Relaxed structures from a DFT study of the intrinsic stacking fault on (111) in a random fcc Ag0.25Au0.75 alloy

They can include metastable forms and reference structures, such as a clean host or a free molecule. Learned potentials proposed many of the starting structures, and made any amorphous part.

The alloy (18 Ag and 54 Au atoms), relaxed in r2SCAN:
72
Lattice="8.7368 -5.0442 0 0 10.0884 0 -1.4561 0.8407 14.3029" pbc="T T T"
Au 5.823 -3.355 1.206
Au 4.384 -0.841 1.21
Au 7.291 -0.832 1.211
Au 0.004 1.669 1.201
Au 2.912 1.67 1.192
Au 5.833 1.697 1.206
Ag 1.451 4.192 1.199
Au 4.355 4.215 1.196
Au 7.283 4.214 1.195
Ag 0.005 6.726 1.196
Au 2.909 6.725 1.196
Ag 1.467 9.239 1.206
Ag 4.371 -2.512 3.588
Ag 7.286 -2.522 3.585
Au 2.927 -0.01 3.583
Ag 5.837 0.007 3.588
Au 1.464 2.502 3.585
Au 4.369 2.515 3.603
Au 7.279 2.512 3.583
Au 0.014 5.028 3.579
Au 2.914 5.038 3.585
Au 5.813 5.053 3.599
Au 1.458 7.556 3.578
Au -0.014 10.072 3.591
Au 7.267 -4.192 5.973
Au 2.924 -1.678 5.955
Au 5.834 -1.666 5.957
Au 1.456 0.835 5.962
Ag 4.378 0.831 5.971
Au 7.272 0.839 5.966
Ag 2.914 3.347 5.964
Au 0.005 3.352 5.965
Ag 5.825 3.356 5.961
Au 1.462 5.868 5.973
Au 4.375 5.882 5.959
Au -0.011 8.397 5.974
Au 1.467 -0.834 8.334
Ag 7.275 -0.84 8.336
Ag 0.002 1.681 8.342
Au 2.923 1.676 8.332
Ag 5.826 1.684 8.341
Au 1.443 4.187 8.345
Au 4.378 4.18 8.326
Au -0.017 6.722 8.347
Au 2.918 6.705 8.332
Au 5.833 -3.362 8.362
Au 4.388 -0.846 8.356
Au 7.279 4.216 8.352
Au 4.391 -2.529 10.732
Ag 7.275 -2.525 10.722
Au -0.002 0.013 10.726
Au 2.922 0.011 10.714
Ag 5.816 0.001 10.721
Au 1.434 2.537 10.719
Au 4.372 2.532 10.715
Au 7.278 2.526 10.718
Au -0.034 5.04 10.715
Au 2.906 5.046 10.721
Ag 5.834 5.044 10.723
Au 1.463 7.561 10.708
Au 2.907 -1.662 13.092
Ag 5.816 -1.678 13.116
Au 7.273 0.833 13.107
Au 1.439 0.861 13.103
Au 4.363 0.856 13.102
Au -0.029 3.373 13.107
Au 2.9 3.399 13.112
Au 5.834 3.367 13.104
Ag 1.445 5.902 13.108
Au 4.375 5.899 13.09
Ag 7.278 5.878 13.117
Au -0.001 8.41 13.122

The alloy (18 Ag and 54 Au atoms), relaxed in r2SCAN:
72
Lattice="8.7368 -5.0442 0 0 10.0884 0 0 -1.6814 14.3038" pbc="T T T"
Au 7.283 -4.219 1.199
Ag 2.892 -1.677 1.181
Au 5.806 -1.695 1.186
Au 1.446 0.85 1.185
Au 4.351 0.848 1.179
Au 7.28 0.799 1.178
Au 0.013 3.35 1.178
Au 8.734 3.337 1.189
Ag 2.93 3.376 1.187
Au 5.833 3.36 1.173
Ag 1.458 5.883 1.191
Au 4.369 5.89 1.183
Au 4.364 -2.517 3.581
Ag 7.287 -2.514 3.575
Ag 0.004 0.009 3.581
Au 2.912 0.004 3.572
Au 5.819 -0.012 3.599
Au 1.469 2.536 3.574
Au 4.38 2.527 3.586
Au 7.27 2.528 3.578
Au 0 5.042 3.579
Au 2.917 5.063 3.571
Ag 5.822 5.052 3.582
Au 1.436 7.577 3.59
Au 7.284 -4.179 5.951
Au 2.908 -1.668 5.969
Ag 5.829 -1.688 5.967
Au 8.73 -1.678 5.966
Au 1.455 0.844 5.966
Ag 4.369 0.832 5.973
Ag 7.281 0.839 5.959
Au 2.922 3.359 5.974
Au 5.831 3.361 5.962
Au 8.719 3.38 5.978
Au 1.442 5.887 5.984
Au 4.38 5.89 5.964
Ag 8.728 -3.361 8.338
Ag 1.457 -0.834 8.342
Au 4.384 -0.843 8.34
Ag 7.283 -0.838 8.336
Au 2.898 1.672 8.35
Au 5.836 1.659 8.331
Au 4.37 4.186 8.343
Au 2.924 6.741 8.335
Au 5.844 -3.369 8.358
Au 8.734 1.694 8.36
Au 1.439 4.202 8.35
Au 7.289 4.205 8.362
Ag 8.733 -5.05 10.722
Au 4.38 -2.519 10.726
Ag 7.274 -2.528 10.724
Au 2.891 0.016 10.721
Au 5.834 -0.003 10.717
Au 1.425 2.519 10.719
Au 4.366 2.519 10.725
Ag 7.294 2.515 10.728
Au 0.003 5.039 10.72
Au 2.92 5.047 10.717
Au 5.85 5.03 10.734
Au 1.461 7.584 10.723
Ag 7.276 -4.217 13.105
Au 2.894 -1.661 13.103
Au 5.815 -1.696 13.099
Au 7.296 0.823 13.085
Au 1.445 0.854 13.097
Au 4.368 0.86 13.102
Au 0.007 3.343 13.099
Ag 2.916 3.374 13.11
Au 5.842 3.36 13.087
Au 1.462 5.882 13.114
Au 4.36 5.884 13.099
Ag 0.003 8.396 13.108

The alloy (18 Ag and 54 Au atoms), relaxed in r2SCAN:
72
Lattice="8.7368 -5.0442 0 0 10.0884 0 1.4561 0.8407 14.3025" pbc="T T T"
Au 5.829 -1.682 1.192
Au 8.744 -1.681 1.184
Au 4.36 0.846 1.177
Au 7.287 0.834 1.176
Au 1.456 0.852 1.173
Ag 2.913 3.372 1.184
Au 5.826 3.384 1.163
Au 8.743 3.364 1.177
Ag 1.455 5.886 1.185
Au 4.364 5.902 1.166
Au 7.287 5.9 1.19
Ag 2.916 8.412 1.171
Au 4.372 4.224 3.55
Au 2.919 6.731 3.549
Ag 8.749 -3.369 3.566
Au 4.385 -0.837 3.566
Ag 7.287 -0.841 3.562
Au 2.922 1.683 3.569
Au 5.834 1.692 3.563
Au 8.732 1.68 3.58
Au 1.449 4.202 3.561
Au 7.285 4.205 3.578
Ag 5.827 6.727 3.575
Au 1.466 9.248 3.552
Au 5.827 -1.703 5.95
Au 7.268 5.873 5.946
Au 8.724 -1.681 5.954
Au 1.453 0.841 5.971
Au 4.395 0.833 5.968
Ag 7.281 0.828 5.966
Au 2.911 3.347 5.963
Ag 5.815 3.353 5.957
Ag 8.74 3.375 5.956
Au 1.433 5.891 5.966
Au 4.35 5.861 5.974
Au 2.903 8.401 5.964
Au 4.383 -0.838 8.343
Ag 2.917 1.678 8.345
Au 5.843 1.677 8.345
Ag 8.734 1.685 8.34
Ag 1.443 4.2 8.335
Au 7.285 4.181 8.329
Au 8.742 -3.367 8.362
Au 7.298 -0.854 8.363
Au 4.347 4.182 8.353
Au 2.885 6.722 8.353
Au 5.817 6.698 8.356
Au 1.456 9.26 8.359
Au 7.306 -2.536 10.739
Au 2.913 0.018 10.726
Au 5.837 0.004 10.728
Ag 8.73 -0.004 10.728
Ag 1.45 2.518 10.724
Au 4.348 2.536 10.726
Au 7.292 2.524 10.722
Au 2.876 5.04 10.719
Au 5.818 5.038 10.73
Ag 8.747 5.04 10.729
Au 1.452 7.565 10.726
Au 4.365 7.565 10.72
Au 5.819 -1.68 13.096
Ag 8.734 -1.685 13.11
Ag 1.46 0.841 13.108
Au 7.276 0.834 13.104
Au 4.359 0.861 13.1
Au 2.899 3.378 13.098
Au 5.824 3.387 13.112
Au 8.751 3.36 13.095
Au 1.458 5.875 13.103
Ag 4.364 5.896 13.105
Au 7.295 5.89 13.09
Au 2.92 8.412 13.118

The alloy (18 Ag and 54 Au atoms), relaxed in r2SCAN:
72
Lattice="8.7368 -5.0442 0 0 10.0884 0 -1.4561 0.8407 14.3044" pbc="T T T"
Au 7.281 -4.183 1.189
Au 5.822 -1.675 1.198
Au 1.447 0.846 1.173
Au 4.356 0.843 1.181
Au 7.285 0.832 1.176
Au 0.007 3.365 1.182
Ag 2.913 3.369 1.189
Au 5.819 3.384 1.168
Ag 1.453 5.881 1.181
Au 4.357 5.904 1.17
Au -0.005 8.405 1.182
Ag 2.905 8.409 1.171
Au 2.911 6.727 3.539
Au 1.437 9.236 3.544
Ag 5.821 -3.345 3.563
Au 4.363 -0.832 3.562
Ag 7.286 -0.836 3.561
Ag 0.002 1.683 3.556
Au 2.907 1.676 3.564
Au 5.821 1.684 3.563
Au 1.465 4.193 3.558
Au 4.373 4.215 3.552
Au 7.267 4.206 3.562
Au -0.013 6.705 3.564
Au 4.372 -2.5 5.935
Au 7.28 -2.52 5.933
Ag 5.814 0.004 5.944
Ag 4.366 2.524 5.936
Au 2.932 5.049 5.943
Au 5.84 5.041 5.948
Au 1.451 7.557 5.939
Au -0.013 10.08 5.936
Au 2.898 0.014 5.95
Au 1.451 2.53 5.955
Ag 7.274 2.505 5.952
Au -0.01 5.038 5.956
Au 4.387 -0.846 8.35
Ag 7.284 -0.842 8.331
Ag 0.008 1.668 8.34
Au 2.936 1.658 8.344
Ag 5.832 1.682 8.336
Au 4.387 4.186 8.331
Au -0.017 6.707 8.342
Au 2.913 6.704 8.345
Au 1.451 9.232 8.335
Au 5.836 -3.344 8.353
Au 1.459 4.176 8.355
Au 7.28 4.207 8.355
Au 4.396 -2.529 10.74
Ag 7.281 -2.529 10.725
Au 0.002 0.011 10.73
Au 2.922 0.004 10.733
Ag 5.819 -0.003 10.726
Au 1.443 2.53 10.726
Au 4.384 2.528 10.729
Au 7.285 2.511 10.73
Au -0.024 5.031 10.724
Au 2.918 5.043 10.735
Ag 5.836 5.043 10.73
Au 1.462 7.562 10.731
Au 2.909 -1.677 13.104
Ag 5.822 -1.686 13.112
Au 4.366 0.835 13.107
Au 7.285 0.826 13.101
Au 1.447 0.862 13.105
Au -0.009 3.375 13.103
Au 2.909 3.388 13.121
Au 5.839 3.36 13.1
Ag 1.455 5.895 13.108
Au 4.384 5.893 13.098
Ag 7.282 5.883 13.107
Au 0.004 8.412 13.121

The alloy (18 Ag and 54 Au atoms), relaxed in r2SCAN:
72
Lattice="8.7368 -5.0442 0 0 10.0884 0 0 -1.6814 14.3047" pbc="T T T"
Au 7.281 -4.187 1.191
Ag 2.904 -1.682 1.183
Au 5.827 -1.681 1.2
Au 1.448 0.841 1.181
Au 4.362 0.84 1.182
Au 7.286 0.829 1.183
Au 0.01 3.359 1.189
Ag 2.916 3.364 1.183
Au 5.818 3.383 1.17
Au 8.731 3.362 1.186
Ag 1.452 5.883 1.183
Au 4.357 5.9 1.176
Au 2.914 6.719 3.55
Ag 5.827 -3.347 3.569
Au 1.435 -0.849 3.555
Au 4.368 -0.842 3.562
Ag 7.29 -0.84 3.563
Ag 0.002 1.687 3.563
Au 2.914 1.667 3.563
Au 5.822 1.675 3.566
Au 8.726 1.665 3.563
Au 1.472 4.195 3.551
Au 4.37 4.204 3.555
Au 7.264 4.207 3.564
Au 8.723 -5.033 5.939
Au 4.375 -2.513 5.928
Au 7.289 -2.508 5.943
Au 2.902 -0.003 5.94
Ag 5.831 -0.006 5.937
Au 8.73 -0.006 5.941
Au 1.461 2.519 5.942
Ag 4.372 2.512 5.94
Ag 7.275 2.511 5.938
Au 2.925 5.031 5.947
Au 5.83 5.043 5.924
Au 1.443 7.562 5.934
Au 7.283 -4.227 8.349
Au 2.911 -1.665 8.324
Au 5.828 -1.692 8.329
Ag 8.736 -1.692 8.333
Ag 1.456 0.849 8.324
Au 4.382 0.84 8.309
Ag 7.282 0.821 8.327
Au 5.837 3.339 8.317
Au 2.91 3.36 8.329
Au 8.734 3.355 8.329
Au 1.438 5.886 8.318
Au 4.374 5.883 8.319
Ag 8.736 -5.033 10.72
Au 4.373 -2.524 10.733
Ag 7.285 -2.519 10.715
Au 2.908 0.013 10.723
Au 5.848 -0.007 10.717
Au 1.451 2.522 10.722
Au 4.374 2.511 10.725
Ag 7.284 2.529 10.724
Au 5.831 5.038 10.741
Au 0.011 5.056 10.717
Au 2.907 5.052 10.722
Au 1.447 7.594 10.72
Ag 7.279 -4.206 13.108
Au 2.9 -1.665 13.115
Au 5.826 -1.695 13.11
Au 7.293 0.839 13.104
Au 1.449 0.852 13.109
Au 4.374 0.855 13.118
Au 0.005 3.349 13.106
Ag 2.912 3.375 13.113
Au 5.837 3.373 13.1
Ag 8.736 3.366 13.107
Au 1.454 5.894 13.124
Au 4.357 5.889 13.117

The alloy (18 Ag and 54 Au atoms), relaxed in r2SCAN:
72
Lattice="8.7368 -5.0442 0 0 10.0884 0 1.4561 0.8407 14.3058" pbc="T T T"
Au 5.826 -1.679 1.194
Au 8.747 -1.683 1.194
Au 1.449 0.834 1.182
Au 4.363 0.832 1.189
Au 7.286 0.837 1.184
Ag 2.912 3.361 1.183
Au 5.811 3.378 1.176
Au 8.733 3.367 1.197
Ag 1.453 5.878 1.183
Au 4.354 5.896 1.186
Au 7.28 5.905 1.189
Ag 2.902 8.401 1.184
Ag 8.739 -3.36 3.566
Au 4.369 -0.85 3.567
Ag 7.289 -0.839 3.561
Au 2.914 1.664 3.563
Au 5.823 1.672 3.569
Au 8.726 1.667 3.565
Au 1.47 4.191 3.556
Au 4.368 4.199 3.56
Au 7.263 4.21 3.568
Au 2.908 6.721 3.553
Ag 5.825 6.739 3.569
Au 1.438 9.238 3.567
Au 7.287 -2.505 5.937
Au 2.91 -0.003 5.947
Ag 5.834 -0.007 5.941
Au 8.727 -0.004 5.941
Au 1.458 2.514 5.943
Ag 4.371 2.509 5.939
Ag 7.276 2.516 5.936
Au 2.924 5.032 5.945
Au 5.83 5.042 5.935
Au 8.721 5.055 5.945
Au 1.442 7.559 5.944
Au 4.379 7.57 5.937
Au 5.846 -1.676 8.332
Ag 8.737 -1.679 8.327
Ag 1.458 0.842 8.323
Au 4.385 0.839 8.306
Ag 7.285 0.843 8.318
Au 2.905 3.35 8.314
Au 5.836 3.346 8.308
Au 8.734 3.37 8.325
Au 1.443 5.881 8.311
Au 4.378 5.872 8.317
Au 7.297 5.885 8.336
Au 2.92 8.414 8.31
Ag 8.74 -3.36 10.713
Au 4.369 -0.825 10.711
Ag 7.278 -0.832 10.713
Au 2.894 1.695 10.707
Au 5.833 1.691 10.696
Au 8.743 1.672 10.702
Au 1.447 4.198 10.705
Au 4.385 4.209 10.713
Ag 7.297 4.203 10.717
Au 2.929 6.727 10.698
Au 5.85 6.731 10.704
Au 1.46 9.254 10.705
Au 5.82 -1.688 13.102
Ag 8.733 -1.675 13.104
Ag 1.451 0.839 13.1
Au 4.367 0.837 13.109
Au 7.279 0.845 13.096
Au 2.9 3.361 13.111
Au 5.816 3.371 13.109
Au 8.738 3.385 13.104
Au 1.458 5.881 13.106
Ag 4.361 5.886 13.097
Au 7.272 5.902 13.093
Au 2.905 8.405 13.121

The alloy (18 Ag and 54 Au atoms), relaxed in r2SCAN:
72
Lattice="8.7369 -5.0442 0 0 10.0885 0 -1.4561 0.8407 14.3056" pbc="T T T"
Ag 5.834 -3.36 1.2
Ag 4.382 -0.847 1.194
Au 7.286 -0.849 1.209
Au 0.019 1.672 1.204
Au 2.93 1.669 1.197
Au 5.829 1.669 1.18
Au 1.471 4.204 1.206
Au 4.389 4.214 1.204
Ag 7.276 4.209 1.196
Au -0.007 6.731 1.197
Au 2.922 6.744 1.199
Au 1.457 9.244 1.203
Ag 7.281 -2.519 3.576
Au -0.012 0.021 3.583
Ag 2.92 -0.002 3.586
Au 5.836 -0.035 3.591
Au 1.466 2.521 3.602
Au 4.393 2.496 3.577
Au 7.288 2.526 3.585
Au 0.003 5.035 3.609
Au 2.922 5.049 3.585
Au 5.822 5.058 3.59
Au 1.468 7.585 3.581
Ag 4.366 7.564 3.588
Au 7.259 -4.187 5.956
Au 2.914 -1.666 5.967
Ag 5.825 -1.684 5.961
Au 4.38 0.821 5.951
Ag 7.297 0.831 5.965
Au 1.441 0.859 5.973
Au 2.915 3.348 5.967
Au 5.83 3.339 5.98
Ag 0 3.364 5.973
Au 1.465 5.885 5.957
Au 4.364 5.884 5.974
Au -0.002 8.422 5.96
Au 5.83 -3.362 8.337
Au 4.375 -0.828 8.338
Ag 2.904 1.68 8.335
Au 5.838 1.664 8.339
Ag 1.457 4.204 8.339
Au 4.359 4.181 8.35
Ag 7.274 4.195 8.338
Au 0.01 6.715 8.324
Au 2.914 6.73 8.345
Au 1.44 -0.815 8.353
Au 7.3 -0.846 8.351
Au -0.015 1.699 8.355
Au 4.379 -2.516 10.71
Ag 7.281 -2.522 10.726
Au 2.891 0.02 10.729
Au 5.824 0.006 10.724
Ag 1.443 2.524 10.723
Au 4.341 2.526 10.726
Au 7.276 2.512 10.713
Ag 0.003 5.045 10.727
Au 2.905 5.031 10.716
Au 5.823 5.035 10.72
Au 1.454 7.56 10.709
Au -0.012 10.092 10.723
Au 7.273 -4.198 13.103
Au 5.814 -1.676 13.112
Ag 1.437 0.846 13.118
Au 7.272 0.84 13.109
Au 4.341 0.85 13.103
Au 0.004 3.367 13.091
Ag 2.907 3.368 13.113
Ag 5.82 3.362 13.11
Au 1.465 5.877 13.1
Au 4.371 5.884 13.117
Au -0.016 8.408 13.101
Au 2.896 8.407 13.111

The alloy (18 Ag and 54 Au atoms), relaxed in r2SCAN:
72
Lattice="8.7369 -5.0442 0 0 10.0885 0 0 -1.6814 14.3038" pbc="T T T"
Ag 7.284 -4.201 1.187
Au 2.904 -1.698 1.182
Ag 5.818 -1.692 1.184
Au 8.726 -1.698 1.191
Au 1.459 0.831 1.186
Au 4.379 0.827 1.175
Au 7.267 0.839 1.176
Au 2.92 3.356 1.179
Au 5.842 3.373 1.186
Au 1.446 5.88 1.171
Au 4.372 5.876 1.193
Ag 0.002 8.407 1.183
Ag 4.381 -2.524 3.579
Au 7.295 -2.524 3.581
Ag 0.005 0.017 3.577
Au 2.92 -0.011 3.581
Au 5.832 -0.01 3.582
Au 8.731 0.03 3.586
Au 1.451 2.521 3.6
Au 4.36 2.527 3.582
Au 7.268 2.557 3.578
Au 2.915 5.067 3.577
Ag 5.821 5.057 3.581
Au 1.447 7.589 3.577
Ag 7.28 -4.196 5.957
Au 2.895 -1.664 5.97
Au 5.83 -1.697 5.965
Ag 1.458 0.848 5.972
Au 4.364 0.829 5.975
Au 7.282 0.829 5.988
Ag 0.015 3.363 5.966
Au 2.918 3.368 5.963
Au 5.823 3.368 5.968
Au 8.717 3.383 5.959
Au 1.452 5.899 5.972
Au 4.37 5.902 5.97
Au 5.834 -3.356 8.346
Au 7.296 -0.852 8.339
Ag 4.359 -0.842 8.338
Au 0.018 1.678 8.348
Ag 2.913 1.684 8.345
Ag 8.732 1.677 8.347
Au 1.468 4.192 8.334
Au 4.374 4.202 8.346
Au 7.287 4.206 8.341
Au 1.444 -0.823 8.351
Au 5.816 1.664 8.352
Au 2.899 6.749 8.354
Au 4.354 -2.508 10.729
Au 7.281 -2.509 10.723
Ag 0.008 -0.003 10.723
Ag 2.901 -0.005 10.725
Au 5.798 0.008 10.721
Au 8.734 -0.011 10.718
Ag 1.455 2.515 10.729
Au 4.366 2.504 10.725
Au 7.289 2.516 10.73
Au 2.923 5.028 10.71
Au 5.843 5.047 10.723
Au 1.456 7.563 10.723
Au 7.287 -4.198 13.095
Ag 2.91 -1.693 13.111
Au 5.799 -1.667 13.093
Au 8.72 -1.685 13.108
Au 1.46 0.831 13.092
Ag 4.362 0.841 13.103
Ag 7.281 0.844 13.105
Au 2.915 3.339 13.079
Au 5.848 3.36 13.119
Au 1.453 5.869 13.086
Au 4.374 5.872 13.11
Au 0.02 8.399 13.103

The alloy (18 Ag and 54 Au atoms), relaxed in r2SCAN:
72
Lattice="8.7369 -5.0442 0 0 10.0885 0 1.4561 0.8407 14.3046" pbc="T T T"
Ag 5.824 -1.683 1.181
Au 8.711 -1.693 1.192
Au 1.462 0.828 1.18
Au 4.375 0.845 1.168
Au 7.257 0.854 1.169
Au 2.904 3.366 1.173
Au 5.829 3.383 1.178
Ag 8.744 3.37 1.176
Au 1.437 5.891 1.157
Au 4.379 5.892 1.188
Ag 7.294 5.886 1.175
Au 2.925 8.402 1.178
Ag 8.742 -3.365 3.567
Au 7.279 -0.852 3.565
Ag 4.375 -0.836 3.564
Au 2.912 1.684 3.557
Au 5.824 1.69 3.571
Au 8.737 1.675 3.557
Au 1.453 4.204 3.577
Au 4.372 4.221 3.578
Au 7.294 4.219 3.553
Au 2.921 6.728 3.56
Ag 5.838 6.732 3.567
Au 1.464 9.242 3.564
Au 5.842 -1.674 5.956
Ag 8.739 -1.688 5.957
Au 1.449 0.834 5.958
Au 4.352 0.846 5.963
Au 7.28 0.834 5.969
Au 8.728 3.348 5.972
Ag 2.9 3.357 5.956
Au 5.807 3.368 5.976
Ag 1.461 5.881 5.953
Au 4.366 5.891 5.958
Au 7.282 5.877 5.959
Au 2.92 8.4 5.959
Au 8.749 -3.364 8.345
Ag 5.813 1.681 8.343
Au 8.75 1.67 8.335
Au 1.478 4.2 8.349
Ag 4.363 4.205 8.344
Au 2.919 6.713 8.344
Au 5.83 6.73 8.348
Ag 1.451 9.239 8.344
Au 4.365 -0.824 8.353
Au 7.299 -0.833 8.354
Au 2.909 1.696 8.356
Au 7.271 4.189 8.362
Au 7.298 -2.519 10.727
Au 2.913 -0.004 10.72
Au 5.811 0.014 10.736
Au 8.738 0.014 10.732
Ag 1.468 2.522 10.726
Ag 4.358 2.52 10.732
Au 7.253 2.531 10.723
Ag 2.912 5.038 10.738
Au 5.817 5.031 10.723
Au 8.743 5.041 10.731
Au 1.448 7.56 10.718
Au 4.375 7.552 10.717
Au 5.831 -1.69 13.114
Au 8.743 -1.679 13.098
Au 1.476 0.836 13.099
Ag 4.368 0.833 13.112
Au 7.254 0.86 13.099
Au 2.91 3.354 13.105
Ag 5.817 3.374 13.102
Ag 8.734 3.375 13.109
Au 1.434 5.887 13.108
Au 4.367 5.868 13.092
Au 7.299 5.886 13.119
Au 2.905 8.4 13.09

The alloy (18 Ag and 54 Au atoms), relaxed in r2SCAN:
72
Lattice="8.7369 -5.0442 0 0 10.0885 0 -1.4561 0.8407 14.3051" pbc="T T T"
Ag 7.29 -4.201 1.179
Au 2.925 -1.682 1.182
Ag 5.825 -1.684 1.179
Au 1.466 0.836 1.181
Au 4.381 0.839 1.165
Au 7.265 0.853 1.174
Au -0.025 3.353 1.201
Au 2.903 3.361 1.176
Au 5.833 3.381 1.182
Au 1.434 5.891 1.167
Au 4.37 5.889 1.191
Ag 0.004 8.423 1.176
Au 1.455 -0.821 3.548
Au 0 6.734 3.546
Au 7.275 -0.869 3.571
Ag 4.37 -0.844 3.557
Ag -0.006 1.686 3.563
Au 2.922 1.68 3.558
Au 5.839 1.675 3.552
Au 1.44 4.196 3.576
Au 4.367 4.205 3.557
Au 7.283 4.231 3.56
Au 2.908 6.732 3.551
Ag 5.817 6.724 3.56
Au -0.007 0.015 5.943
Au 2.898 0.012 5.947
Au 5.819 -0.014 5.927
Ag 1.456 2.525 5.946
Au 4.368 2.522 5.95
Au 7.285 2.511 5.944
Ag -0.005 5.039 5.947
Au 2.907 5.038 5.944
Au 1.446 7.563 5.939
Au 4.358 7.567 5.934
Ag 7.271 -2.521 5.954
Au 5.832 5.056 5.955
Au 7.31 -0.85 8.347
Au 1.465 -0.816 8.35
Au 4.392 -0.85 8.344
Au 0.014 1.694 8.334
Ag 2.928 1.67 8.34
Au 5.852 1.673 8.334
Ag 1.456 4.198 8.336
Au 4.353 4.182 8.346
Ag 7.278 4.212 8.34
Au 0.01 6.733 8.338
Au 2.897 6.716 8.344
Au 5.814 6.711 8.35
Au 4.38 -2.524 10.742
Ag 7.294 -2.524 10.718
Au 0.005 -0.001 10.723
Au 2.908 0.007 10.739
Au 5.826 0.011 10.731
Ag 1.451 2.519 10.731
Au 4.35 2.533 10.723
Au 7.277 2.522 10.727
Ag -0.002 5.039 10.735
Au 2.905 5.027 10.732
Au 5.833 5.044 10.739
Au 1.46 7.55 10.725
Au 7.304 -4.203 13.103
Au 5.838 -1.677 13.105
Ag 1.458 0.831 13.11
Au 7.259 0.843 13.112
Au 4.348 0.859 13.097
Au 0 3.353 13.103
Ag 2.907 3.372 13.104
Ag 5.821 3.377 13.113
Au 1.45 5.864 13.097
Au 4.386 5.888 13.128
Au -0.008 8.401 13.1
Au 2.916 8.397 13.121

The alloy (18 Ag and 54 Au atoms), relaxed in r2SCAN:
72
Lattice="8.7369 -5.0442 0 0 10.0885 0 0 -1.6814 14.3041" pbc="T T T"
Ag 7.291 -4.2 1.184
Au 2.924 -1.679 1.187
Ag 5.826 -1.683 1.186
Au 8.716 -1.69 1.196
Au 1.467 0.834 1.186
Au 4.38 0.84 1.171
Au 7.269 0.853 1.174
Au 2.908 3.362 1.184
Au 5.833 3.38 1.186
Au 1.433 5.893 1.173
Au 4.373 5.893 1.185
Ag 0.003 8.424 1.184
Au 2.915 6.735 3.548
Ag 5.818 -3.367 3.564
Ag 8.733 -3.36 3.56
Au 7.284 -0.875 3.569
Au 1.45 -0.823 3.557
Ag 4.371 -0.844 3.566
Au 2.919 1.676 3.562
Au 5.84 1.662 3.554
Au 1.446 4.194 3.575
Au 4.37 4.208 3.559
Au 7.278 4.219 3.561
Au -0.001 6.726 3.558
Au 8.717 -5.038 5.929
Au 4.363 -2.516 5.935
Ag 7.275 -2.528 5.938
Au 2.893 0.012 5.948
Au 5.825 -0.021 5.926
Ag 1.459 2.521 5.943
Au 4.369 2.509 5.936
Au 7.286 2.493 5.949
Ag 0.01 5.025 5.948
Au 2.921 5.037 5.93
Au 5.829 5.043 5.948
Au 1.447 7.562 5.93
Au 7.291 -4.205 8.334
Au 2.887 -1.677 8.335
Au 5.802 -1.67 8.315
Au 1.443 0.84 8.333
Ag 4.356 0.846 8.323
Au 7.283 0.82 8.322
Au 0.003 3.342 8.323
Au 5.835 3.345 8.324
Ag 2.922 3.353 8.327
Au 1.469 5.851 8.307
Au 4.378 5.877 8.328
Ag 0.004 8.384 8.326
Au 4.362 -2.499 10.73
Au 7.281 -2.501 10.728
Ag 0.006 0.005 10.72
Ag 2.899 0.011 10.718
Au 5.808 0.018 10.728
Ag 1.463 2.519 10.726
Au 4.37 2.527 10.72
Au 7.282 2.528 10.727
Au 0.009 5.049 10.724
Au 2.925 5.041 10.719
Au 5.841 5.054 10.73
Au 1.454 7.566 10.716
Au 7.294 -4.194 13.11
Ag 2.913 -1.683 13.104
Au 5.805 -1.661 13.11
Au 8.722 -1.669 13.104
Au 1.461 0.836 13.109
Ag 4.362 0.856 13.104
Ag 7.277 0.858 13.117
Au 2.908 3.349 13.101
Au 5.846 3.369 13.132
Au 1.452 5.886 13.112
Au 4.378 5.889 13.121
Au 0.022 8.413 13.105

The alloy (18 Ag and 54 Au atoms), relaxed in r2SCAN:
72
Lattice="8.7369 -5.0442 0 0 10.0885 0 1.4561 0.8407 14.3047" pbc="T T T"
Ag 5.826 -1.69 1.186
Au 8.716 -1.692 1.197
Au 1.47 0.839 1.181
Au 4.385 0.835 1.17
Au 7.273 0.856 1.176
Au 2.904 3.36 1.184
Au 5.832 3.377 1.191
Ag 8.737 3.383 1.186
Au 1.432 5.9 1.19
Au 4.367 5.888 1.195
Ag 7.279 5.883 1.183
Au 2.927 8.412 1.191
Ag 8.733 -3.36 3.557
Au 7.286 -0.873 3.564
Ag 4.373 -0.841 3.57
Au 2.924 1.68 3.563
Au 5.845 1.661 3.558
Au 8.738 1.689 3.565
Au 1.448 4.196 3.581
Au 4.368 4.208 3.566
Au 7.278 4.222 3.569
Au 2.916 6.745 3.559
Ag 5.817 6.724 3.568
Au 1.448 9.274 3.555
Ag 7.281 -2.523 5.938
Au 2.896 0.021 5.949
Au 5.835 -0.02 5.931
Ag 8.751 -0.012 5.943
Ag 1.456 2.525 5.945
Au 4.368 2.505 5.938
Au 2.916 5.042 5.935
Au 5.822 5.044 5.947
Au 8.721 5.06 5.936
Au 1.452 7.579 5.934
Au 4.37 7.579 5.945
Au 7.289 2.5 5.959
Au 5.832 -1.678 8.315
Au 8.756 -1.687 8.335
Ag 4.368 0.839 8.317
Au 7.297 0.822 8.312
Au 1.446 0.864 8.334
Au 5.816 3.339 8.319
Ag 2.914 3.363 8.319
Ag 8.738 3.36 8.322
Au 1.466 5.876 8.304
Au 4.369 5.879 8.321
Au 7.288 5.884 8.309
Au 2.899 8.428 8.318
Ag 8.736 -3.37 10.718
Au 4.368 -0.835 10.701
Au 7.274 -0.843 10.715
Ag 2.92 1.687 10.704
Au 5.826 1.69 10.713
Au 8.743 1.679 10.7
Ag 1.457 4.209 10.71
Au 4.365 4.184 10.71
Au 7.296 4.202 10.705
Au 2.907 6.716 10.7
Au 5.833 6.712 10.699
Au 1.473 9.264 10.711
Au 5.83 -1.7 13.112
Au 8.743 -1.687 13.095
Au 1.462 0.846 13.103
Ag 4.38 0.825 13.097
Au 7.279 0.845 13.106
Au 2.902 3.351 13.097
Ag 5.814 3.361 13.106
Ag 8.728 3.384 13.099
Au 1.437 5.908 13.107
Au 4.339 5.872 13.104
Au 7.263 5.869 13.111
Au 2.907 8.422 13.11
